Relaxed surfaces of ZrTiZn4 (F-43m)

Miller indices refer to the conventional cell with roughly a = 7.2 Å. A slab's termination, or an adsorbate's site, needn't be the most stable one. Unless it was free, the lattice is the bulk crystal's, which may come from another functional.

A (111) slab (3 Ti, 12 Zn and 3 Zr atoms, net moment 7.6 μB), relaxed in r2SCAN with the first 6 atoms held:
18
Lattice="5.1062 0 0 -2.5531 4.4221 0 0 0 25.9438" pbc="T T F"
Zn 2.553 0.001 11.669
Zn 1.278 2.21 11.669
Zn 3.829 2.21 11.669
Ti 0 0 13.232
Zn 2.553 1.474 13.752
Zr 0 2.948 14.275
Zn 0 1.477 7.533
Zn -1.274 3.684 7.533
Zn 1.274 3.684 7.533
Ti 2.553 1.474 8.994
Zn 0 2.948 9.612
Zr 0 0 10.065
Zn 1.268 0.732 15.847
Zn 3.838 0.732 15.847
Zn 2.553 2.957 15.847
Ti 0 2.948 17.329
Zn 0 0 18.061
Zr 2.553 1.474 18.306

A (111) slab (3 Ti, 12 Zn and 3 Zr atoms, net moment 7.5 μB), relaxed in r2SCAN with the first 6 atoms held:
18
Lattice="5.1062 0 0 -2.5531 4.4221 0 0 0 25.9446" pbc="T T F"
Ti 0 0 11.669
Zn 2.553 1.474 12.189
Zr 0 2.948 12.712
Zn 1.276 0.736 14.275
Zn 3.831 0.736 14.275
Zn 2.553 2.949 14.275
Ti 2.553 1.474 7.695
Zn 0 2.948 7.864
Zr 0 0 8.571
Zn -1.27 2.215 10.099
Zn 1.27 2.215 10.099
Zn 0 4.415 10.099
Ti 0 2.948 15.85
Zn 0 0 16.329
Zr 2.553 1.474 16.933
Zn 0 1.481 18.42
Zn -1.271 3.682 18.42
Zn 1.271 3.682 18.42

A (311) slab (5 Ti, 20 Zn and 5 Zr atoms, net moment 12.5 μB), relaxed in r2SCAN with the first 11 atoms held:
30
Lattice="5.1062 0 0 -2.5531 8.4677 0 0 0 25.0698" pbc="T T F"
Zn 2.553 5.39 11.038
Zr 2.553 0.77 11.855
Zn 1.276 3.464 12.127
Zn 3.831 3.464 12.127
Zn 2.553 7.697 12.126
Ti 0 6.158 12.399
Zn 0 1.541 13.215
Zr 2.553 5.389 14.032
Zn 0 3.848 14.303
Zn -1.276 8.083 14.305
Zn 1.276 8.083 14.305
Zn 0 6.763 7.71
Zr 2.553 8.428 7.655
Zn 1.251 2.751 7.782
Zn 3.856 2.751 7.782
Ti 2.553 5.432 8.189
Zn 2.553 0.753 8.751
Zr 0 4.625 9.674
Zn 2.553 3.075 9.95
Zn -1.266 7.309 9.958
Zn 1.266 7.309 9.958
Ti 0 1.488 10.168
Ti 2.553 2.268 14.474
Zn 0 6.165 15.479
Zr 0 1.524 16.163
Zn 1.289 4.249 16.512
Zn 3.817 4.249 16.512
Ti 2.553 6.948 16.527
Zn 0 8.451 16.551
Zn 2.553 2.288 17.328

A (110) slab (5 Ti, 20 Zn and 5 Zr atoms, net moment 12.4 μB), relaxed in r2SCAN with the first 12 atoms held:
30
Lattice="5.1062 0 0 0 7.2213 0 0 0 26.49" pbc="T T F"
Zn 0 2.709 11.331
Zn 2.553 6.319 11.329
Zr 0 0 12.606
Ti 2.553 1.805 12.606
Zn 1.276 4.513 12.606
Zn 3.831 4.513 12.606
Zn 0 2.709 13.882
Zn 2.553 6.319 13.884
Zn 1.278 0.902 15.159
Zn 3.829 0.902 15.159
Zr 2.553 3.611 15.159
Ti 0 5.416 15.159
Zn 1.264 4.488 7.543
Zn 3.842 4.488 7.543
Zr 0 7.174 7.642
Ti 2.553 1.829 7.718
Zn 0 2.639 8.673
Zn 2.553 6.365 8.653
Zn 1.277 0.892 10.089
Zn 3.829 0.892 10.089
Zr 2.553 3.582 10.051
Ti 0 5.474 10.06
Zn 0 2.752 16.407
Zn 2.553 6.268 16.397
Ti 2.553 1.795 17.632
Zr 0 7.196 17.642
Zn 1.281 4.495 17.837
Zn 3.825 4.495 17.837
Zn 0 2.441 18.925
Zn 2.553 6.602 18.919

A (100) slab (6 Ti, 24 Zn and 6 Zr atoms, net moment 14.6 μB), relaxed in r2SCAN:
36
Lattice="7.2213 0 0 0 7.2213 0 0 0 25.832" pbc="T T F"
Ti 5.416 1.805 7.821
Zn 2.755 1.007 8.397
Zn 0.856 2.604 8.397
Zn 6.216 4.466 8.403
Zn 4.615 6.366 8.403
Zr 7.217 0.005 9.317
Zr 3.615 3.606 9.317
Zn 0.891 4.498 10.142
Zn 2.72 6.334 10.142
Zn 4.514 0.909 10.269
Zn 6.318 2.702 10.269
Ti 1.805 1.805 11.131
Ti 5.416 5.416 11.129
Zn 6.339 0.897 12.034
Zn 4.493 2.714 12.034
Zn 2.694 4.516 11.979
Zn 0.916 6.316 11.979
Zr 3.601 0 12.916
Zr 0.01 3.611 12.916
Zn 4.493 4.508 13.798
Zn 6.339 6.324 13.798
Zn 0.916 0.905 13.852
Zn 2.694 2.706 13.852
Ti 5.416 1.805 14.703
Ti 1.805 5.416 14.701
Zn 6.318 4.519 15.563
Zn 4.514 6.313 15.563
Zn 2.72 0.887 15.69
Zn 0.891 2.723 15.69
Zr 3.615 3.615 16.515
Zr 7.217 7.217 16.515
Zn 4.615 0.856 17.429
Zn 6.216 2.755 17.429
Zn 0.856 4.618 17.435
Zn 2.755 6.214 17.435
Ti 5.416 5.416 18.011

A (211) slab (7 Ti, 28 Zn and 7 Zr atoms, net moment 17 μB), relaxed in r2SCAN with the first 18 atoms held:
42
Lattice="5.1062 0 0 0 12.5077 0 0 0 24.5807" pbc="T T F"
Zn 1.276 6.775 10.448
Zn 3.831 6.775 10.448
Zr 0 0 11.185
Zn 0 4.692 11.185
Ti 0 9.381 11.185
Zn 2.553 10.944 11.183
Zn 1.278 2.605 11.922
Zn 3.829 2.605 11.922
Zn 2.553 0.522 12.659
Ti 2.553 5.212 12.659
Zn 0 6.775 12.657
Zr 2.553 8.338 12.659
Zn 1.276 10.944 13.396
Zn 3.831 10.944 13.396
Ti 0 1.042 14.133
Zn 2.553 2.605 14.131
Zr 0 4.169 14.133
Zn 0 8.861 14.133
Zn 1.285 2.645 7.579
Zn 3.821 2.645 7.579
Zn 2.553 6.631 8.152
Zn 0 0.521 8.255
Ti 0 5.26 8.36
Zr 0 8.261 8.386
Zn 1.259 10.954 8.964
Zn 3.847 10.954 8.964
Zn 2.553 8.866 9.619
Ti 2.553 1.023 9.713
Zr 2.553 4.159 9.678
Zn 0 2.6 9.757
Zn 1.297 6.762 14.832
Zn 3.809 6.762 14.832
Ti 2.553 9.354 15.503
Zr 2.553 12.495 15.557
Zn 2.553 4.699 15.724
Zn 0 10.875 15.747
Zn 1.269 2.631 16.388
Zn 3.837 2.631 16.388
Zn 0 0.546 16.857
Ti 0 5.334 16.865
Zr 0 8.254 16.941
Zn 2.553 6.917 17.121

A (331) slab (7 Ti, 28 Zn and 7 Zr atoms, net moment 17.9 μB), relaxed in r2SCAN with the first 14 atoms held:
42
Lattice="5.1062 0 0 2.5531 11.1288 0 0 0 25.9757" pbc="T T F"
Zn 5.106 3.515 11.021
Zr 5.106 8.2 11.228
Zn 2.553 0 11.848
Zn 3.831 5.564 11.849
Zn 6.382 5.564 11.849
Ti 2.553 2.929 12.47
Zn 2.553 7.615 12.678
Zr 5.106 1.171 12.884
Zn 5.106 4.101 13.504
Zn 3.829 9.664 13.506
Zn 6.384 9.664 13.506
Ti 5.106 7.029 14.127
Zn 2.553 0.587 14.335
Zr 2.553 5.272 14.541
Ti 2.553 1.807 7.753
Zn 2.553 6.279 7.83
Zr 5.106 0.067 8.071
Zn 5.106 3.019 8.38
Zn 3.824 8.478 8.499
Zn 6.388 8.478 8.499
Ti 5.106 5.869 9.218
Zn 5.106 10.549 9.229
Zr 2.553 4.088 9.603
Zn 1.274 1.478 10.225
Zn 3.832 1.478 10.225
Zn 2.553 7.045 10.239
Ti 2.553 9.997 10.805
Zn 1.275 2.628 15.151
Zn 3.831 2.628 15.151
Zn 2.553 8.2 15.156
Ti 5.106 0.055 15.736
Zn 5.106 4.716 15.929
Zr 5.106 9.38 16.241
Zn 2.553 1.284 16.914
Zn 3.823 6.731 16.869
Zn 6.389 6.731 16.869
Ti 2.553 4.12 17.311
Zn 2.553 8.813 17.628
Zr 5.106 2.37 17.789
Zn 5.106 5.087 18.435
Zn 3.806 10.874 18.388
Zn 6.406 10.874 18.388

A (210) slab (7 Ti, 28 Zn and 7 Zr atoms, net moment 17.3 μB), relaxed in r2SCAN with the first 15 atoms held:
42
Lattice="7.2213 0 0 -3.6107 8.0737 0 0 0 25.9004" pbc="T T F"
Zn 0.902 3.633 11.132
Zn 2.709 7.669 11.133
Zr 0 6.459 11.537
Zn 4.513 1.211 11.941
Zn 2.709 5.249 11.94
Ti -1.805 4.037 12.344
Zn 2.709 2.825 12.748
Zn -2.709 6.862 12.747
Zr 0 1.615 13.152
Zn 2.709 0.405 13.555
Zn 0.902 4.441 13.556
Ti 1.805 7.266 13.959
Zn 4.513 2.018 14.362
Zn -0.902 6.054 14.363
Zr 3.611 4.844 14.766
Ti 5.383 2.468 7.767
Zn 2.734 1.268 8.015
Zn 4.333 5.218 7.97
Zr 0.048 0.044 8.435
Zn 0.907 2.817 8.637
Zn -0.921 6.888 8.647
Ti 1.82 5.666 9.235
Zn 4.554 0.335 9.42
Zn -0.855 4.479 9.434
Zr 3.629 3.226 9.916
Zn -0.906 2.039 10.365
Zn -2.696 6.057 10.372
Ti 1.755 0.794 10.77
Zn -0.921 3.623 15.146
Zn -2.707 7.657 15.17
Ti 1.747 2.441 15.548
Zn 0.926 5.249 15.916
Zn 6.324 1.181 16.006
Zr 3.657 0.01 16.383
Zn 4.517 2.888 16.842
Zn 2.738 6.858 16.892
Ti -1.779 5.62 17.072
Zn 1.04 0.323 17.587
Zn 2.727 4.479 17.662
Zr 0.004 3.21 17.83
Zn 2.638 2.076 18.236
Zn 0.691 5.985 18.323
